Relaxed surfaces of Mg7In4 (C2/m)

Miller indices refer to the conventional cell with roughly a = 16.1 Å, b = 4.5 Å, c = 7.1 Å, beta = 105.3°. A slab's termination, or an adsorbate's site, needn't be the most stable one. Unless it was free, the lattice is the bulk crystal's, which may come from another functional.

A (112) slab (16 In and 28 Mg atoms), relaxed in RPBE:
44
Lattice="8.6114 0 0 -0.5207 11.6092 0 0 0 22.4234" pbc="T T F"
In 5.523 3.703 7.109
In 3.694 8.944 7.116
In 6.948 10.073 7.108
Mg 4.971 0.504 7.217
Mg 8.005 1.653 7.217
Mg 2.488 2.638 7.196
In 0.135 4.801 7.236
Mg 3.183 5.815 7.244
Mg 0.658 7.927 7.236
Mg 1.382 11.113 7.201
Mg 6.219 6.931 7.264
Mg 6.86 5.053 9.842
Mg 5.079 10.307 9.843
In 3.085 0.849 9.853
In 6.274 1.907 9.9
Mg 0.71 2.963 9.875
Mg 3.814 3.967 9.894
Mg 1.339 6.097 9.896
In 4.353 7.17 9.903
Mg 2.005 9.278 9.889
Mg -0.486 11.377 9.871
In 7.57 8.221 9.955
Mg 7.504 3.175 12.534
In 1.939 4.232 12.468
In 5.156 5.284 12.52
Mg 8.17 6.356 12.527
Mg 5.696 8.486 12.529
Mg 0.188 9.49 12.549
In 3.235 10.546 12.523
Mg 1.384 1.076 12.553
Mg 4.43 2.146 12.58
Mg 2.649 7.401 12.582
In 6.424 11.604 12.57
Mg 5.058 0.34 15.206
Mg 8.128 1.34 15.222
Mg 0.24 4.526 15.187
Mg 3.29 5.522 15.16
Mg 6.326 6.638 15.18
In 0.763 7.652 15.187
Mg 7.021 9.815 15.227
Mg 1.504 10.8 15.206
In 2.561 2.38 15.316
In 5.815 3.509 15.308
In 3.986 8.75 15.315

A (112) slab with Cl added as an adsorbate (1 Cl, 16 In and 28 Mg atoms), relaxed in RPBE with the first 22 atoms held:
45
Lattice="8.6114 0 0 -0.5207 11.6092 0 0 0 22.4234" pbc="T T F"
Mg 2.488 2.638 5.946
In 5.523 3.703 5.859
In 3.694 8.944 5.866
In 6.948 10.073 5.858
Mg 4.971 0.504 5.967
Mg 8.005 1.653 5.967
In 0.135 4.801 5.986
Mg 3.183 5.815 5.994
Mg 6.219 6.931 6.014
Mg 0.658 7.927 5.986
Mg 1.382 11.113 5.951
In 3.085 0.849 8.603
Mg 0.71 2.963 8.625
Mg 3.814 3.967 8.644
Mg 6.86 5.053 8.592
Mg 1.339 6.097 8.646
Mg 2.005 9.278 8.639
Mg 5.079 10.307 8.593
Mg -0.486 11.377 8.621
In 6.274 1.907 8.65
In 4.353 7.17 8.653
In 7.57 8.221 8.705
In 1.949 4.256 11.232
Mg 4.422 2.142 11.297
Mg 7.497 3.181 11.299
In 5.148 5.297 11.32
Mg 8.157 6.362 11.276
Mg 2.633 7.411 11.35
Mg 5.687 8.5 11.294
In 3.216 10.562 11.302
Mg 1.361 1.058 11.359
Mg 0.177 9.511 11.364
In 6.434 11.604 11.491
Mg 4.964 0.386 13.932
Mg 0.22 4.582 13.916
Mg 3.254 5.572 13.935
Mg 6.292 6.635 13.949
In 0.713 7.653 13.912
In 2.537 2.462 13.991
Mg 1.507 10.788 14.037
Mg 8.091 1.474 14.059
In 5.752 3.518 14.07
In 3.972 8.799 14.071
Mg 6.955 9.767 14.058
Cl -0.413 11.265 15.779

A (112) slab with Cl added as an adsorbate (1 Cl, 16 In and 28 Mg atoms), relaxed in RPBE with the first 22 atoms held:
45
Lattice="8.6114 0 0 -0.5207 11.6092 0 0 0 22.4234" pbc="T T F"
Mg 2.488 2.638 5.946
In 5.523 3.703 5.859
In 3.694 8.944 5.866
In 6.948 10.073 5.858
Mg 4.971 0.504 5.967
Mg 8.005 1.653 5.967
In 0.135 4.801 5.986
Mg 3.183 5.815 5.994
Mg 6.219 6.931 6.014
Mg 0.658 7.927 5.986
Mg 1.382 11.113 5.951
In 3.085 0.849 8.603
Mg 0.71 2.963 8.625
Mg 3.814 3.967 8.644
Mg 6.86 5.053 8.592
Mg 1.339 6.097 8.646
Mg 2.005 9.278 8.639
Mg 5.079 10.307 8.593
Mg -0.486 11.377 8.621
In 6.274 1.907 8.65
In 4.353 7.17 8.653
In 7.57 8.221 8.705
Mg 1.383 1.085 11.327
Mg 7.517 3.193 11.29
In 1.949 4.26 11.265
In 5.157 5.304 11.31
Mg 8.172 6.375 11.295
Mg 5.702 8.51 11.286
Mg 0.19 9.52 11.322
In 3.251 10.577 11.279
Mg 4.433 2.138 11.363
Mg 2.642 7.431 11.353
In 6.965 0.01 11.47
Mg 3.278 5.577 13.932
Mg 6.319 6.672 13.943
Mg 1.578 10.809 13.899
Mg 5.015 0.391 14.049
Mg 8.194 1.495 14.018
In 5.802 3.598 14.017
Mg 0.249 4.596 13.952
In 0.751 7.691 13.955
In 3.991 8.774 13.993
Mg 7.055 9.777 14.032
In 2.569 2.434 14.097
Cl 7.003 0.017 15.764
